Relaxed surfaces of ZrFe2Si2 (I4/mmm)

Miller indices refer to the conventional cell with roughly a = 3.7 Å, c = 10.6 Å. A slab's termination, or an adsorbate's site, needn't be the most stable one. Unless it was free, the lattice is the bulk crystal's, which may come from another functional.

A (001) slab (8 Fe, 8 Si and 4 Zr atoms, net moment 1.1 μB), relaxed in r2SCAN with the first 10 atoms held:
20
Lattice="3.6756 0 0 0 3.6756 0 0 0 34.977" pbc="T T F"
Zr 0 0 12.781
Si 1.838 1.838 13.93
Fe 1.838 0 15.422
Fe 0 1.838 15.422
Si 0 0 16.914
Zr 1.838 1.838 18.063
Si 0 0 19.212
Fe 1.838 0 20.704
Fe 0 1.838 20.704
Si 1.838 1.838 22.196
Zr 1.838 1.838 7.918
Si 0 0 8.474
Fe 1.838 0 10.132
Fe 0 1.838 10.132
Si 1.838 1.838 11.612
Zr 0 0 23.331
Si 1.838 1.838 24.511
Fe 1.838 0 25.899
Fe 0 1.838 25.899
Si 0 0 27.297

A (001) slab (16 Fe, 16 Si and 8 Zr atoms), relaxed in r2SCAN:
40
Lattice="3.6756 0 0 0 7.3513 0 0 0 36.1257" pbc="T T F"
Zr 1.838 1.838 7.954
Si 0 3.725 8.563
Si 0 7.302 8.563
Fe 1.838 0.011 10.133
Fe 1.838 3.665 10.133
Fe 0 5.513 10.116
Fe 0 1.838 10.208
Si 1.838 1.838 11.648
Si 1.838 5.513 11.603
Zr 0 3.686 12.778
Zr 0 7.341 12.778
Si 1.838 1.838 13.944
Si 1.838 5.513 13.916
Fe 0 1.838 15.423
Fe 1.838 3.687 15.424
Fe 0 5.513 15.421
Fe 1.838 7.34 15.424
Si 0 3.677 16.916
Si 0 7.35 16.916
Zr 1.838 1.838 18.056
Zr 1.838 5.513 18.073
Si 0 0.001 19.213
Si 0 3.675 19.213
Fe 1.838 0.012 20.705
Fe 0 1.838 20.708
Fe 1.838 3.664 20.705
Fe 0 5.513 20.706
Si 1.838 1.838 22.213
Si 1.838 5.513 22.185
Zr 0 0.01 23.351
Zr 0 3.665 23.351
Si 1.838 1.838 24.526
Si 1.838 5.513 24.481
Fe 0 5.513 25.921
Fe 0 1.838 26.013
Fe 1.838 3.687 25.996
Fe 1.838 7.34 25.996
Si 0 0.049 27.565
Si 0 3.626 27.565
Zr 1.838 5.513 28.175

A (103) slab (20 Fe, 20 Si and 10 Zr atoms), relaxed in r2SCAN:
50
Lattice="3.6756 0 0 0 15.2698 0 0 0 26.4418" pbc="T T F"
Si 1.838 4.648 7.645
Si 0 12.283 7.645
Fe 1.838 6.971 7.851
Fe 0 14.606 7.851
Zr 0 2.719 8.32
Zr 1.838 10.354 8.32
Si 1.838 0.614 8.374
Si 0 8.249 8.374
Fe 0 5.77 8.799
Fe 1.838 13.405 8.799
Fe 1.838 4.471 10.059
Fe 0 12.106 10.059
Si 1.838 2.07 10.252
Si 0 9.705 10.252
Zr 1.838 7.601 10.647
Zr 0 15.236 10.647
Si 0 5.492 11.122
Si 1.838 13.127 11.122
Fe 0 3.136 11.317
Fe 1.838 10.771 11.317
Fe 1.838 1.82 12.599
Fe 0 9.455 12.599
Si 0 7.094 12.773
Si 1.838 14.729 12.773
Zr 1.838 4.981 13.221
Zr 0 12.615 13.221
Si 0 2.867 13.669
Si 1.838 10.502 13.669
Fe 0 0.506 13.843
Fe 1.838 8.141 13.843
Fe 0 6.825 15.125
Fe 1.838 14.46 15.125
Si 0 4.469 15.32
Si 1.838 12.104 15.32
Zr 1.838 2.36 15.795
Zr 0 9.995 15.795
Si 0 0.256 16.19
Si 1.838 7.891 16.19
Fe 1.838 5.49 16.383
Fe 0 13.125 16.383
Fe 0 4.191 17.642
Fe 1.838 11.826 17.642
Si 0 1.712 18.068
Zr 0 7.242 18.122
Si 1.838 9.347 18.068
Zr 1.838 14.877 18.122
Fe 1.838 2.99 18.591
Fe 0 10.625 18.591
Si 1.838 5.313 18.797
Si 0 12.948 18.797

A (105) slab (28 Fe, 28 Si and 14 Zr atoms, net moment 0.3 μB), relaxed in r2SCAN with the first 30 atoms held:
70
Lattice="3.6756 0 0 0 21.1975 0 0 0 29.5726" pbc="T T F"
Fe 1.838 7.134 12.537
Fe 0 17.733 12.537
Si 1.838 9.471 12.915
Si 0 20.07 12.915
Zr 1.838 1.038 12.995
Zr 0 11.637 12.995
Si 0 3.204 13.075
Si 1.838 13.803 13.075
Fe 0 5.541 13.453
Fe 1.838 16.14 13.453
Fe 1.838 3.948 14.369
Fe 0 14.546 14.369
Si 1.838 6.285 14.746
Si 0 16.883 14.746
Zr 0 8.45 14.826
Zr 1.838 19.049 14.826
Si 0 0.017 14.907
Si 1.838 10.616 14.907
Fe 0 2.354 15.284
Fe 1.838 12.953 15.284
Fe 1.838 0.761 16.2
Fe 0 11.36 16.2
Si 1.838 3.098 16.578
Si 0 13.696 16.578
Zr 0 5.264 16.658
Si 1.838 7.429 16.738
Zr 1.838 15.862 16.658
Si 0 18.028 16.738
Fe 1.838 9.766 17.116
Fe 0 20.365 17.116
Si 1.838 2.225 7.476
Zr 0 0.334 7.858
Fe 1.838 4.378 8.276
Fe 0 2.988 8.906
Si 0 5.456 9.091
Si 1.838 20.146 9.245
Si 0 9.518 9.327
Zr 1.838 7.491 9.539
Zr 0 18.25 9.716
Fe 1.838 1.372 9.794
Fe 0 11.71 10.096
Fe 1.838 10.318 10.731
Fe 0 20.935 10.705
Si 1.838 12.809 10.92
Si 0 2.063 11.07
Zr 1.838 4.25 11.138
Si 1.838 16.867 11.092
Si 0 6.386 11.257
Zr 0 14.85 11.378
Fe 0 8.758 11.63
Fe 1.838 19.321 11.613
Fe 0 8.138 18.014
Fe 1.838 18.817 17.974
Zr 0 2.003 18.305
Si 0 10.505 18.396
Zr 1.838 12.64 18.506
Si 1.838 21.142 18.488
Si 0 14.817 18.6
Si 1.838 4.059 18.743
Fe 1.838 6.563 18.914
Fe 0 17.124 18.874
Fe 0 5.174 19.547
Fe 1.838 15.578 19.795
Zr 1.838 9.387 20.104
Si 1.838 17.869 20.075
Si 0 7.365 20.312
Si 0 11.43 20.564
Fe 0 13.872 20.709
Fe 1.838 12.456 21.461
Si 1.838 14.698 21.904

A (116) slab (32 Fe, 32 Si and 16 Zr atoms), relaxed in r2SCAN:
80
Lattice="5.1981 0 0 0 18.8351 0 0 0 26.216" pbc="T T F"
Si 0 7.887 7.485
Si 0 17.304 7.485
Fe 1.172 0.415 8.172
Fe 4.026 0.415 8.172
Zr 0 5.259 8.248
Fe 1.172 9.833 8.172
Fe 4.026 9.833 8.172
Zr 0 14.677 8.248
Si 0 2.483 8.26
Si 0 11.9 8.26
Si 2.599 5.698 8.83
Si 2.599 15.115 8.83
Zr 2.599 2.965 9.503
Fe 1.319 7.654 9.485
Fe 3.879 7.654 9.485
Zr 2.599 12.383 9.503
Fe 1.319 17.071 9.485
Fe 3.879 17.071 9.485
Si 2.599 0.159 9.97
Si 2.599 9.576 9.97
Si 0 3.582 10.387
Si 0 12.999 10.387
Zr 0 0.828 10.917
Fe 1.311 5.521 10.908
Fe 3.887 5.521 10.908
Zr 0 10.246 10.917
Fe 1.311 14.938 10.908
Fe 3.887 14.938 10.908
Si 0 7.421 11.435
Si 0 16.839 11.435
Si 2.599 1.45 11.887
Si 2.599 10.867 11.887
Fe 1.3 3.369 12.365
Fe 3.898 3.369 12.365
Zr 2.599 8.075 12.375
Fe 1.3 12.786 12.365
Fe 3.898 12.786 12.365
Zr 2.599 17.492 12.375
Si 2.599 5.286 12.872
Si 2.599 14.704 12.872
Si 0 8.713 13.344
Si 0 18.131 13.344
Zr 0 5.925 13.841
Zr 0 15.342 13.841
Fe 1.299 1.213 13.851
Fe 3.899 1.213 13.851
Fe 1.299 10.631 13.851
Fe 3.899 10.631 13.851
Si 0 3.132 14.329
Si 0 12.55 14.329
Si 2.599 6.578 14.781
Si 2.599 15.995 14.781
Zr 2.599 3.753 15.299
Fe 1.288 8.479 15.308
Fe 3.91 8.479 15.308
Zr 2.599 13.171 15.299
Fe 1.288 17.896 15.308
Fe 3.91 17.896 15.308
Si 2.599 1 15.829
Si 2.599 10.418 15.829
Si 0 4.423 16.246
Si 0 13.84 16.246
Zr 0 1.617 16.713
Fe 1.28 6.346 16.731
Fe 3.918 6.346 16.731
Zr 0 11.034 16.713
Fe 1.28 15.763 16.731
Fe 3.918 15.763 16.731
Si 0 8.302 17.386
Si 0 17.719 17.386
Si 2.599 2.099 17.956
Fe 1.427 4.166 18.044
Fe 3.772 4.166 18.044
Zr 2.599 8.74 17.968
Si 2.599 11.516 17.956
Fe 1.427 13.584 18.044
Fe 3.772 13.584 18.044
Zr 2.599 18.158 17.968
Si 2.599 6.112 18.731
Si 2.599 15.53 18.731
